Relaxed structures: Er3Si5 on Si(110), with segregated Pd

The contact is strained to fit the semiconductor's face, in one or more orientations, and the learned potential PET-MAD chose the terminations. DFT then relaxed each cell, with the semiconductor's middle held.

A periodic cell with two interfaces (Er24Pd4Si145), relaxed in r2SCAN:
173
Lattice="7.6929 0 0 0 10.8794 0 -1.0764 -1.3389 40.3996" pbc="T T T"
Si 1.923 2.72 0
Si 5.77 2.72 0
Si 0 4.08 0
Si 3.846 4.08 0
Si 1.923 8.159 0
Si 5.77 8.159 0
Si 0 9.519 0
Si 3.846 9.519 0
Si 0 0 1.923
Si 3.846 0 1.923
Si 1.923 1.36 1.923
Si 5.77 1.36 1.923
Si 0 5.44 1.923
Si 3.846 5.44 1.923
Si 1.923 6.8 1.923
Si 5.77 6.8 1.923
Si 1.923 2.72 3.846
Si 5.77 2.72 3.846
Si 0 4.08 3.846
Si 3.846 4.08 3.846
Si 1.923 8.16 3.846
Si 5.77 8.16 3.846
Si 0 9.519 3.846
Si 3.846 9.519 3.846
Si -0.006 -0.01 5.781
Si 3.846 -0.011 5.781
Si 1.92 1.351 5.777
Si 5.767 1.358 5.779
Si 0.004 5.445 5.779
Si 3.836 5.445 5.779
Si 1.92 6.818 5.779
Si 5.766 6.807 5.811
Si 1.918 2.685 7.727
Si 5.764 2.747 7.69
Si 0.006 4.075 7.698
Si 3.83 4.075 7.698
Si 1.918 8.161 7.723
Si -0.02 9.527 7.723
Si 3.855 9.527 7.723
Si 5.764 8.139 7.789
Si 5.762 1.454 9.648
Si -0.023 5.412 9.643
Si 3.854 5.413 9.643
Si 1.916 6.758 9.626
Si -0.074 0.008 9.66
Si 3.904 0.009 9.66
Si 1.915 1.321 9.673
Si 5.762 6.809 9.774
Si 1.913 8.311 11.378
Si -0.183 9.352 11.44
Si 4.009 9.353 11.442
Si 1.913 2.688 11.632
Si -0.009 4.135 11.645
Si 3.835 4.135 11.646
Si 5.76 2.734 11.687
Pd 5.759 7.727 12.004
Si -0.136 6.232 13.001
Si 3.957 6.233 13.001
Pd 1.912 4.835 13.295
Si 1.911 1.018 13.356
Si 5.758 1.022 13.389
Si -0.015 -0.408 13.498
Si 3.838 -0.407 13.499
Si 1.911 7.417 13.537
Si 5.756 6.621 14.481
Si 5.755 2.961 14.698
Si 1.909 2.932 14.764
Er 0.041 8.321 15.721
Er 3.778 8.32 15.722
Er -0.052 4.734 15.76
Er 3.873 4.733 15.761
Er -0.009 1.114 15.921
Er 3.83 1.115 15.922
Si 1.91 10.14 16.887
Si 5.757 10.081 16.871
Si 1.908 6.314 17.043
Si 5.757 2.967 17.059
Si 1.91 3.164 17.144
Si 5.758 5.178 17.895
Si 5.755 8.117 18.111
Si 1.91 1.124 18.224
Si 1.907 8.269 18.203
Si 5.756 1.043 18.258
Er -0.024 10.097 19.171
Er 3.842 10.095 19.168
Er -0.038 2.836 19.349
Er 3.858 2.835 19.349
Er 0.021 6.586 19.4
Er 3.794 6.588 19.398
Si 1.91 4.682 20.258
Si 5.755 4.701 20.284
Si 1.912 0.705 20.626
Si 5.754 8.614 20.566
Si 1.907 8.666 20.646
Si 5.756 0.693 20.656
Si 1.914 2.825 21.616
Si 5.758 2.815 21.619
Si 1.903 6.55 21.638
Si 5.751 6.561 21.618
Er -0.015 4.68 22.602
Er 3.826 4.688 22.591
Er 0.001 1.137 22.844
Er 3.833 1.135 22.846
Er -0.029 8.253 22.808
Er 3.829 8.253 22.809
Si 1.911 -0.743 23.599
Si 5.752 -0.742 23.611
Si 1.943 3.131 24.034
Si 5.755 3.123 24.025
Si 1.879 6.214 24.041
Si 5.729 6.272 23.999
Si 1.944 1.045 25.13
Si 5.783 1.046 25.069
Si 1.876 8.319 25.055
Si 5.718 8.345 25.083
Er 0.006 -0.81 26.116
Er 0.012 2.904 26.147
Er 3.826 -0.762 26.181
Er -0.092 6.594 26.242
Er 3.883 2.853 26.27
Er 3.76 6.645 26.26
Si 1.97 4.734 27.156
Si 5.599 4.833 27.391
Pd 6.011 0.973 27.455
Pd 0.054 4.601 28.641
Si 0.389 1.35 28.74
Si 3.212 8.248 28.664
Si -0.669 8.268 28.651
Si 2.23 2.869 28.805
Si 4.132 1.355 28.872
Si 5.937 2.934 28.92
Si 1.318 6.816 28.886
Si 5.169 6.768 28.89
Si 0.838 0.035 30.682
Si 2.8 9.505 30.674
Si 6.645 9.54 30.653
Si 4.657 0.03 30.759
Si 2.788 4.086 30.797
Si 0.951 5.499 30.844
Si 4.725 5.496 30.829
Si 6.592 4.13 30.882
Si 6.561 8.23 32.646
Si 0.921 1.341 32.664
Si 4.746 1.35 32.709
Si 2.835 2.719 32.706
Si 6.688 2.689 32.722
Si 0.79 6.874 32.728
Si 4.641 6.86 32.723
Si 2.72 8.218 32.67
Si 0.856 0.023 34.621
Si 4.705 0.015 34.639
Si 2.776 4.101 34.62
Si 6.626 4.094 34.621
Si 0.844 5.468 34.623
Si 4.695 5.466 34.625
Si 2.77 9.545 34.621
Si 6.622 9.54 34.614
Si 0.847 1.381 36.553
Si 4.693 1.381 36.553
Si 2.77 2.741 36.553
Si 6.617 2.741 36.553
Si 0.847 6.821 36.553
Si 4.693 6.821 36.553
Si 2.77 8.181 36.553
Si 6.617 8.181 36.553
Si 0.847 0.021 38.476
Si 4.693 0.021 38.476
Si 2.77 4.101 38.476
Si 6.617 4.101 38.476
Si 0.847 5.461 38.476
Si 4.693 5.461 38.476
Si 2.77 9.541 38.476
Si 6.617 9.541 38.476
